Relaxed structures from a DFT study of Ti on Zr's site in a stack of orthorhombic Hf0.5Zr0.5O2 between TiN(111) electrodes

They can include metastable forms and reference structures, such as a clean host or a free molecule. Learned potentials proposed many of the starting structures, and made any amorphous part.

A periodic cell (Hf36N60O144Ti81Zr35, net moment 1.2 μB), relaxed in r2SCAN:
356
Lattice="15.1531 0 0 0 10.5307 0 -2.4378 1.1262 24.9902" pbc="T T T"
Ti 8.763 0.147 0.003
Ti 11.792 0.077 0.002
Ti 1.113 2.752 0.042
Ti 4.096 2.847 0.027
Ti 10.17 2.761 0.021
Ti 1.113 8.02 0.04
Ti 4.113 8.111 0.02
Ti 10.251 8.086 0
Ti 2.687 0.17 0.084
Ti 2.671 5.427 0.074
N 10.232 6.292 1.003
N 1.128 1.018 1.141
N 10.266 1.018 1.089
N 13.271 1.047 1.095
N 4.167 1.08 1.129
N 7.195 1.087 1.055
N 2.615 3.672 1.145
N 5.66 3.72 1.08
N 8.706 3.696 1.066
N 11.738 3.659 1.067
N 14.755 3.662 1.1
N 1.13 6.287 1.141
N 4.158 6.339 1.126
N 7.187 6.343 1.07
N 13.254 6.291 1.073
N 2.617 8.938 1.147
N 8.706 8.938 1.072
N 11.758 8.911 1.095
N 14.771 8.932 1.123
N 5.668 8.981 1.101
Ti 10.228 4.575 2.248
Ti 8.703 7.185 2.233
Ti 2.634 1.944 2.339
Ti 8.701 1.933 2.276
Ti 11.754 1.924 2.276
Ti 14.762 1.91 2.321
Ti 5.665 1.95 2.277
Ti 13.262 4.531 2.277
Ti 1.13 4.551 2.328
Ti 4.157 4.571 2.33
Ti 7.198 4.553 2.261
Ti 2.637 7.205 2.346
Ti 5.676 7.224 2.272
Ti 11.75 7.189 2.26
Ti 14.759 7.168 2.323
Ti 1.121 9.821 2.332
Ti 4.168 9.838 2.325
Ti 7.195 9.831 2.267
Ti 10.23 9.832 2.303
Ti 13.262 9.793 2.292
N 5.676 0.198 3.518
N 8.721 0.178 3.505
N 11.752 0.162 3.528
N 7.199 2.819 3.503
N 10.229 2.803 3.512
N 13.249 2.799 3.541
N 8.717 5.439 3.492
N 11.738 5.424 3.509
N 5.676 5.457 3.518
N 7.204 8.081 3.498
N 10.232 8.055 3.504
N 13.249 8.053 3.544
N 2.64 0.168 3.578
N 14.764 0.165 3.565
N 1.118 2.8 3.577
N 4.153 2.809 3.559
N 2.634 5.43 3.576
N 14.759 5.426 3.56
N 1.118 8.063 3.574
N 4.156 8.071 3.559
Ti 7.223 1.039 4.718
Ti 8.73 3.693 4.737
Ti 7.192 6.311 4.716
Ti 10.23 6.329 4.736
Ti 8.722 8.946 4.719
Ti 1.138 1.039 4.841
Ti 4.153 1.046 4.795
Ti 13.234 1.021 4.787
Ti 10.232 1.052 4.754
Ti -0.4 3.683 4.784
Ti 2.651 3.691 4.827
Ti 5.678 3.69 4.765
Ti 11.723 3.671 4.788
Ti 1.138 6.304 4.836
Ti 4.149 6.303 4.805
Ti 13.22 6.28 4.786
Ti -0.393 8.948 4.795
Ti 2.641 8.937 4.827
Ti 11.735 8.936 4.786
Ti 5.673 8.96 4.76
N 8.73 1.927 5.945
N 5.708 1.951 5.921
N 10.221 4.542 5.927
N 7.222 4.574 5.906
N 5.697 7.215 5.939
N 8.715 7.184 5.914
N 10.22 9.791 5.943
N 7.194 9.867 5.891
N -0.408 1.911 5.999
N 2.658 1.896 6.02
N 11.735 1.944 5.968
N 4.177 4.539 6.003
N 1.125 4.559 6.007
N 13.193 4.585 6.003
N -0.42 7.181 5.995
N 2.649 7.167 6.001
N 11.733 7.198 5.964
N 1.116 9.822 6.006
N 4.181 9.817 5.984
N 13.204 9.835 5.992
Ti 7.198 2.829 7.036
Ti 5.74 5.439 7.022
Ti 7.232 8.135 6.994
Ti 8.703 10.685 7.046
Ti 1.11 2.812 7.145
Ti 13.281 2.856 7.088
Ti -0.444 5.412 7.114
Ti 8.73 5.433 7.05
Ti 11.63 5.483 7.087
Ti 10.224 8.005 7.105
Ti 1.105 8.075 7.149
Ti 4.221 8.089 7.127
Ti 13.26 8.113 7.09
Ti -0.464 10.674 7.121
Ti 5.72 10.784 7.055
Ti 11.665 10.758 7.068
Ti 10.241 2.734 7.155
Ti 4.228 2.787 7.151
Ti 2.672 5.391 7.174
Ti 2.687 10.616 7.182
O 7.159 6.403 8.146
O 5.831 9.039 8.13
O 7.259 1.12 8.218
O 5.871 3.71 8.201
O 10.132 0.922 8.367
O 1.217 1.104 8.355
O -0.55 3.516 8.441
O 1.172 6.394 8.368
O 8.729 8.846 8.442
O 4.243 0.932 8.488
O 9.973 6.29 8.517
O -0.578 8.755 8.452
Zr 2.679 2.257 9.56
Zr 10.362 4.466 9.639
Zr 0.736 4.729 9.583
Zr 2.635 7.542 9.576
Zr 10.41 9.759 9.581
Zr 0.704 9.986 9.582
Zr 13.092 1.77 9.831
Zr 13.11 7.05 9.848
Zr 8.119 7.058 9.782
Zr 4.859 9.652 9.815
Ti 7.945 1.829 9.878
Zr 4.94 4.389 9.878
O 11.704 3.2 10.724
O 6.654 5.805 10.695
O 6.617 8.401 10.711
O 11.712 8.484 10.707
O 6.603 0.538 10.751
O 11.695 0.572 10.791
O 6.582 3.132 10.775
O 11.721 5.849 10.794
O 1.749 0.72 11.007
O 1.373 3.274 10.98
O -0.818 5.579 11.044
O 1.768 5.981 11.038
O 1.318 8.548 11.013
O 9.143 0.513 11.066
O 9.145 3.14 11.09
O 9.183 8.396 11.147
O -0.834 10.838 11.066
O 3.98 2.903 11.184
O 9.179 5.782 11.156
O 3.954 8.173 11.259
O 14.034 2.836 11.415
O 14.003 8.082 11.477
O 4.377 5.425 11.646
O 4.31 10.723 11.591
Hf 7.722 9.744 11.946
Hf 10.518 1.847 12.004
Hf 7.723 4.444 11.965
Hf 12.883 4.426 12.036
Hf 5.512 7.072 12.023
Hf 5.5 1.776 12.051
Hf 10.58 7.119 12.062
Hf 12.881 9.707 12.052
Hf 0.46 1.798 12.2
Hf 2.694 4.443 12.182
Hf 0.46 7.058 12.22
Hf 2.677 9.703 12.17
O 11.869 0.636 13.294
O 6.87 0.651 13.301
O 6.445 3.294 13.291
O 11.491 3.275 13.276
O 6.883 5.93 13.274
O 11.891 5.896 13.302
O 11.501 8.546 13.293
O 6.442 8.563 13.264
O 1.409 3.173 13.475
O 1.753 5.799 13.506
O 1.404 8.432 13.497
O 1.742 11.073 13.493
O 9.5 1.367 13.778
O 8.837 3.988 13.754
O 9.527 6.637 13.815
O 8.832 9.262 13.763
O -0.638 1.285 13.908
O 4.504 1.394 13.943
O -1.276 3.978 13.856
O 3.761 3.95 13.943
O -0.628 6.547 13.931
O 4.518 6.675 13.94
O -1.281 9.254 13.882
O 3.75 9.23 13.951
Zr 7.819 2.232 14.581
Zr 12.86 2.213 14.605
Zr 10.49 4.842 14.585
Zr 5.449 4.868 14.57
Zr 7.824 7.506 14.567
Zr 12.877 7.484 14.625
Zr 5.436 10.12 14.587
Zr 10.482 10.12 14.585
Zr 2.811 2.172 14.737
Zr 2.819 7.439 14.739
Zr 0.373 4.795 14.762
Zr 0.379 10.066 14.759
O 6.846 0.845 15.883
O 11.864 0.851 15.888
O 6.466 3.49 15.864
O 11.502 3.48 15.872
O 6.855 6.106 15.865
O 11.868 6.114 15.886
O 6.466 8.749 15.86
O 11.498 8.749 15.874
O 1.746 0.86 16.017
O 1.414 3.484 16.036
O 1.749 6.126 16.023
O 1.409 8.751 16.045
O -1.243 2.81 16.397
O 8.861 2.82 16.354
O 4.429 5.429 16.374
O 9.486 5.43 16.38
O -1.249 8.07 16.415
O 8.854 8.085 16.354
O 4.429 10.693 16.393
O 9.474 10.709 16.372
O 3.805 2.806 16.467
O -0.639 5.443 16.495
O 3.809 8.077 16.466
O -0.642 10.71 16.493
Hf 5.487 1.895 17.12
Hf 10.501 1.9 17.14
Hf 7.819 4.522 17.137
Hf 5.49 7.156 17.107
Hf 10.502 7.167 17.125
Hf 7.81 9.796 17.136
Hf 2.79 4.542 17.226
Hf 12.842 4.52 17.163
Hf 2.787 9.803 17.231
Hf 12.839 9.788 17.167
Hf 0.397 1.9 17.262
Hf 0.403 7.165 17.27
O 6.488 3.235 18.416
O 11.491 3.27 18.435
O 6.817 5.878 18.434
O 11.846 5.901 18.439
O 6.472 8.506 18.427
O 11.488 8.528 18.432
O 11.838 11.162 18.449
O 1.73 5.819 18.53
O 1.731 11.089 18.523
O 6.815 11.145 18.459
O 1.421 3.192 18.591
O 1.426 8.457 18.595
O 4.428 1.353 18.811
O 4.424 6.617 18.787
O 9.461 1.386 18.884
O -1.278 3.984 18.909
O 3.81 3.964 18.93
O 8.822 3.996 18.932
O 9.462 6.635 18.868
O 3.806 9.234 18.943
O -1.28 9.253 18.912
O 8.822 9.268 18.897
O -0.639 1.351 19.009
O -0.636 6.617 19.015
Zr 7.82 2.224 19.747
Zr 12.851 2.249 19.721
Zr 5.44 4.867 19.673
Zr 10.468 4.895 19.696
Zr 7.824 7.477 19.706
Zr 12.845 7.516 19.718
Zr 5.426 10.146 19.697
Zr 10.456 10.15 19.709
Zr 2.857 2.167 19.78
Zr 0.363 4.812 19.794
Zr 2.874 7.427 19.783
Zr 0.366 10.077 19.788
O 1.683 0.951 21.045
O 6.417 3.548 21.004
O 11.4 3.544 21.063
O 4.188 5.771 21.122
O 6.755 6.149 21.1
O 1.69 6.214 21.06
O 11.867 6.175 21.059
O 6.41 8.787 21.07
O 11.427 8.819 21.059
O 4.173 11.031 21.149
O 6.726 11.428 21.113
O 11.888 11.446 21.08
O 1.397 3.59 21.238
O 1.385 8.852 21.237
O 8.907 8.201 21.335
O -1.273 2.977 21.405
O 3.854 3.084 21.43
O 9.39 5.619 21.383
O -1.267 8.241 21.405
O 3.847 8.331 21.439
O 9.407 10.91 21.369
O 8.832 2.923 21.481
O -0.732 5.522 21.489
O -0.72 10.788 21.491
Hf 7.88 9.801 22.125
Hf 0.265 1.938 22.177
Hf 5.322 2.002 22.226
Hf 7.863 4.615 22.174
Hf 2.835 4.732 22.231
Hf 0.256 7.192 22.188
Hf 5.338 7.226 22.221
Hf 2.814 9.961 22.22
Hf 10.475 2.008 22.264
Hf 12.777 4.642 22.28
Hf 10.454 7.257 22.273
Hf 12.795 9.894 22.265
O 12.218 3.038 23.628
O 11.091 5.65 23.587
O 4.623 5.687 23.618
O 12.242 8.309 23.628
O 10.997 10.94 23.616
O 6.364 3.055 23.661
O 1.646 5.746 23.677
O 1.642 11.026 23.663
O 4.766 11.066 23.658
O 7.787 10.998 23.774
O 0.221 3.052 23.855
O 0.234 8.329 23.855
Ti 10.8 3.925 24.921
Ti 4.747 4.014 24.923
Ti 9.333 6.501 24.92
Ti 6.212 6.579 24.928
Ti 12.362 6.568 24.949
Ti 10.86 9.194 24.936
Ti 4.7 9.285 24.92
Ti 3.23 1.301 24.984
Ti 12.344 1.294 24.962
Ti 3.246 6.598 24.969

A periodic cell (Hf36N60O144Ti81Zr35, net moment 1.2 μB), relaxed in r2SCAN:
356
Lattice="15.1531 0 0 0 10.5307 0 -2.4378 1.1262 24.9902" pbc="T T T"
Ti 8.818 0.145 0.006
Ti 11.848 0.073 0.001
Ti 1.175 2.759 0.027
Ti 4.151 2.842 0.027
Ti 10.219 2.757 0.026
Ti 1.175 8.027 0.028
Ti 4.167 8.107 0.021
Ti 10.307 8.086 0.009
Ti 2.75 0.171 0.072
Ti 2.74 5.431 0.064
N 10.29 6.295 1.006
N 1.189 1.025 1.126
N 10.321 1.016 1.089
N 13.326 1.045 1.085
N 4.232 1.079 1.125
N 7.253 1.082 1.06
N 2.675 3.674 1.135
N 5.72 3.715 1.079
N 8.757 3.691 1.073
N 11.79 3.654 1.064
N 14.813 3.665 1.085
N 1.192 6.293 1.128
N 4.222 6.339 1.122
N 7.247 6.341 1.074
N 13.31 6.292 1.065
N 2.68 8.942 1.141
N 8.765 8.94 1.08
N 11.812 8.911 1.098
N 14.829 8.935 1.111
N 5.729 8.976 1.098
Ti 10.283 4.579 2.24
Ti 8.761 7.187 2.235
Ti 2.697 1.946 2.335
Ti 5.73 1.945 2.282
Ti 8.754 1.927 2.278
Ti 11.807 1.924 2.269
Ti 14.817 1.911 2.304
Ti 1.193 4.55 2.309
Ti 13.319 4.531 2.263
Ti 4.211 4.575 2.321
Ti 7.255 4.552 2.269
Ti 2.698 7.206 2.338
Ti 5.736 7.219 2.273
Ti 11.801 7.188 2.262
Ti 14.819 7.167 2.311
Ti 1.18 9.818 2.315
Ti 4.23 9.841 2.323
Ti 7.255 9.823 2.28
Ti 10.285 9.837 2.308
Ti 13.322 9.795 2.282
N -0.327 0.167 3.545
N 5.74 0.194 3.53
N 8.773 0.175 3.522
N 11.805 0.162 3.52
N 7.248 2.81 3.504
N 10.284 2.797 3.504
N 13.313 2.8 3.522
N -0.331 5.428 3.539
N 8.773 5.439 3.489
N 11.799 5.428 3.494
N 5.731 5.454 3.519
N 7.262 8.083 3.512
N 10.285 8.058 3.51
N 13.305 8.056 3.528
N 2.697 0.166 3.564
N 1.182 2.801 3.561
N 4.208 2.806 3.559
N 2.698 5.431 3.568
N 1.184 8.063 3.561
N 4.216 8.069 3.555
Ti 7.278 1.038 4.743
Ti 8.77 3.673 4.714
Ti 11.795 3.678 4.745
Ti 7.259 6.323 4.713
Ti 10.281 6.31 4.742
Ti 1.199 1.039 4.818
Ti 4.206 1.043 4.797
Ti 13.293 1.026 4.76
Ti 10.287 1.056 4.773
Ti -0.334 3.687 4.757
Ti 2.707 3.697 4.827
Ti 5.716 3.677 4.761
Ti 1.206 6.304 4.818
Ti 4.218 6.303 4.814
Ti 13.283 6.29 4.764
Ti -0.339 8.946 4.77
Ti 5.728 8.947 4.765
Ti 8.787 8.947 4.751
Ti 11.793 8.931 4.772
Ti 2.71 8.955 4.822
N 5.767 1.943 5.948
N 11.807 1.936 5.937
N 10.291 4.525 5.926
N 7.261 4.576 5.881
N 5.746 7.206 5.948
N 8.783 7.195 5.929
N 11.79 7.198 5.946
N 10.266 9.808 5.938
N -0.356 1.928 5.971
N 2.708 1.893 6.015
N 8.768 1.919 5.953
N 4.227 4.538 6.003
N 1.179 4.561 5.988
N 13.271 4.576 5.964
N -0.356 7.185 5.962
N 2.705 7.158 6.002
N 1.176 9.821 5.983
N 4.232 9.812 5.969
N 13.27 9.837 5.966
N 7.288 9.865 5.959
Ti 10.302 2.808 7.044
Ti 7.285 2.871 7.039
Ti 5.805 5.421 7.018
Ti 8.774 5.42 7.016
Ti 7.267 8.084 7.011
Ti 5.718 10.735 7.038
Ti 11.756 10.739 7.049
Ti 1.148 2.818 7.125
Ti 13.317 2.852 7.066
Ti -0.377 5.419 7.075
Ti 11.74 5.495 7.068
Ti 10.305 8 7.121
Ti 1.141 8.081 7.125
Ti 4.262 8.09 7.128
Ti 13.329 8.118 7.069
Ti -0.386 10.685 7.078
Ti 8.803 10.741 7.149
Ti 4.27 2.788 7.159
Ti 2.713 5.367 7.193
Ti 2.743 10.612 7.185
O 5.883 3.704 8.222
O 7.282 6.324 8.175
O 5.888 9.016 8.162
O 1.235 1.109 8.334
O -0.513 3.532 8.403
O 8.774 3.625 8.377
O 10.18 6.193 8.378
O 1.174 6.399 8.352
O -0.502 8.804 8.378
O 4.272 0.949 8.498
O 8.816 8.677 8.528
O 9.033 0.827 9.047
Zr 10.448 9.94 9.54
Ti 7.741 2.023 9.581
Zr 2.676 2.274 9.553
Zr 10.381 4.409 9.579
Zr 0.714 4.75 9.583
Zr 2.614 7.564 9.578
Zr 0.692 10.019 9.579
Zr 13.036 1.742 9.769
Zr 4.844 9.678 9.793
Zr 4.89 4.47 9.859
Zr 12.946 7.048 9.851
Zr 7.965 7.192 9.89
O 6.713 0.679 10.729
O 11.646 3.192 10.714
O 6.558 5.886 10.735
O 11.525 8.444 10.722
O 6.513 8.498 10.732
O 11.701 0.604 10.821
O 6.505 3.259 10.756
O 11.634 5.797 10.819
O 1.745 0.751 11.004
O 1.336 3.286 10.954
O -0.884 5.59 11.014
O 9.106 5.709 10.97
O 1.704 6.011 11.034
O 1.278 8.579 11.004
O 9.049 3.027 11.121
O -0.854 10.819 11.062
O 3.955 2.939 11.168
O 3.898 8.195 11.261
O 13.979 2.826 11.406
O 13.915 8.094 11.389
O 8.915 8.182 11.473
O 4.298 5.468 11.644
O 4.342 10.73 11.58
O 9.389 10.733 11.604
Hf 5.5 1.82 12.031
Hf 12.841 4.406 12.028
Hf 7.7 4.46 11.967
Hf 12.797 9.707 12.043
Hf 7.7 9.8 12.037
Hf 10.454 1.836 12.068
Hf 5.437 7.11 12.072
Hf 10.498 7.085 12.095
Hf 0.405 1.803 12.182
Hf 2.643 4.461 12.18
Hf 0.383 7.089 12.19
Hf 2.661 9.732 12.164
O 11.863 0.634 13.33
O 6.825 0.689 13.329
O 6.407 3.305 13.29
O 11.465 3.279 13.295
O 6.83 5.934 13.287
O 11.842 5.882 13.319
O 11.437 8.534 13.294
O 6.377 8.577 13.309
O 1.365 3.181 13.453
O 1.693 5.819 13.489
O 1.359 8.449 13.471
O 1.701 11.083 13.48
O 8.795 4.002 13.749
O -1.324 9.238 13.842
O -0.665 1.292 13.911
O 4.457 1.404 13.925
O -1.311 3.971 13.854
O 3.711 3.966 13.941
O -0.687 6.555 13.9
O 9.474 6.611 13.852
O 9.523 1.442 13.969
O 4.464 6.68 13.963
O 3.704 9.242 13.954
O 8.711 9.297 13.973
Zr 7.776 2.25 14.611
Zr 12.817 2.202 14.611
Zr 10.455 4.828 14.604
Zr 5.406 4.869 14.579
Zr 7.768 7.509 14.592
Zr 12.813 7.478 14.621
Zr 5.394 10.133 14.6
Zr 10.431 10.136 14.596
Zr 2.766 2.175 14.72
Zr 0.327 4.8 14.742
Zr 2.752 7.451 14.73
Zr 0.328 10.069 14.733
O 6.803 0.842 15.9
O 11.829 0.841 15.908
O 6.417 3.491 15.871
O 11.456 3.465 15.887
O 6.8 6.1 15.884
O 11.821 6.104 15.892
O 6.394 8.743 15.89
O 11.439 8.738 15.878
O 1.704 0.854 16.001
O 1.363 3.481 16.016
O 1.701 6.124 16.009
O 1.353 8.747 16.023
O -1.293 2.805 16.409
O 8.795 2.819 16.407
O 4.385 5.424 16.394
O 9.448 5.412 16.41
O 8.772 8.043 16.434
O -1.304 8.069 16.403
O 4.381 10.695 16.402
O 3.754 2.8 16.468
O -0.688 5.442 16.481
O 3.742 8.069 16.476
O -0.687 10.701 16.481
O 9.455 10.682 16.454
Hf 5.437 1.893 17.13
Hf 10.451 1.89 17.147
Hf 5.433 7.16 17.117
Hf 10.451 7.157 17.139
Hf 7.765 9.784 17.148
Hf 0.352 1.895 17.24
Hf 2.739 4.537 17.213
Hf 7.767 4.528 17.154
Hf 12.796 4.518 17.162
Hf 0.349 7.164 17.248
Hf 2.733 9.8 17.218
Hf 12.785 9.788 17.158
O 6.429 3.244 18.42
O 11.438 3.274 18.447
O 11.804 5.901 18.442
O 6.41 8.511 18.448
O 11.435 8.533 18.439
O 1.685 5.829 18.515
O 6.77 5.888 18.451
O 1.688 11.098 18.512
O 6.772 11.15 18.469
O 11.803 11.165 18.453
O 1.369 3.198 18.568
O 1.371 8.465 18.569
O 4.39 1.357 18.836
O 4.381 6.624 18.815
O 9.432 1.394 18.924
O -1.329 3.988 18.91
O 3.75 3.971 18.936
O 9.428 6.633 18.906
O 3.745 9.247 18.949
O -1.331 9.252 18.906
O 8.757 9.272 18.941
O -0.678 1.352 18.999
O 8.76 4.003 18.962
O -0.68 6.619 19.003
Zr 7.767 2.222 19.741
Zr 12.807 2.244 19.711
Zr 5.391 4.865 19.676
Zr 10.427 4.885 19.7
Zr 7.77 7.476 19.711
Zr 12.8 7.514 19.711
Zr 5.383 10.138 19.702
Zr 10.418 10.147 19.705
Zr 2.796 2.171 19.762
Zr 0.317 4.816 19.773
Zr 2.805 7.433 19.762
Zr 0.316 10.08 19.766
O 6.367 3.535 21.003
O 11.828 6.163 21.049
O 1.642 11.47 21.039
O 11.36 3.532 21.079
O 6.72 6.137 21.116
O 1.645 6.203 21.051
O 6.361 8.779 21.082
O 11.382 8.806 21.074
O 6.701 11.418 21.123
O 11.852 11.438 21.066
O 1.357 3.577 21.204
O 4.159 5.733 21.158
O 1.343 8.838 21.198
O 4.156 10.997 21.192
O -1.305 2.968 21.396
O 3.804 3.042 21.427
O 9.36 5.589 21.413
O -1.304 8.232 21.396
O 8.848 8.176 21.361
O 3.793 8.293 21.43
O 9.389 10.88 21.393
O 8.784 2.898 21.491
O -0.768 5.512 21.477
O -0.758 10.774 21.48
Hf 7.842 9.795 22.129
Hf 0.219 1.928 22.165
Hf 5.297 2.003 22.235
Hf 10.434 1.986 22.248
Hf 7.818 4.585 22.181
Hf 2.785 4.693 22.203
Hf 0.212 7.189 22.172
Hf 5.294 7.222 22.223
Hf 2.766 9.933 22.192
Hf 12.747 4.637 22.277
Hf 10.41 7.233 22.253
Hf 12.757 9.895 22.267
O 12.268 3.045 23.638
O 6.409 3.061 23.648
O 4.727 5.7 23.642
O 11.11 5.655 23.59
O 12.297 8.317 23.645
O 11.042 10.932 23.606
O 1.705 5.737 23.684
O 1.701 11.014 23.672
O 4.848 11.069 23.686
O 0.286 3.054 23.837
O 0.299 8.33 23.838
O 7.843 10.992 23.781
Ti 12.404 1.303 24.946
Ti 10.852 3.925 24.917
Ti 4.806 4.02 24.913
Ti 9.387 6.497 24.924
Ti 6.271 6.572 24.942
Ti 12.424 6.574 24.935
Ti 10.917 9.194 24.939
Ti 4.764 9.288 24.917
Ti 3.295 1.299 24.987
Ti 3.309 6.595 24.97
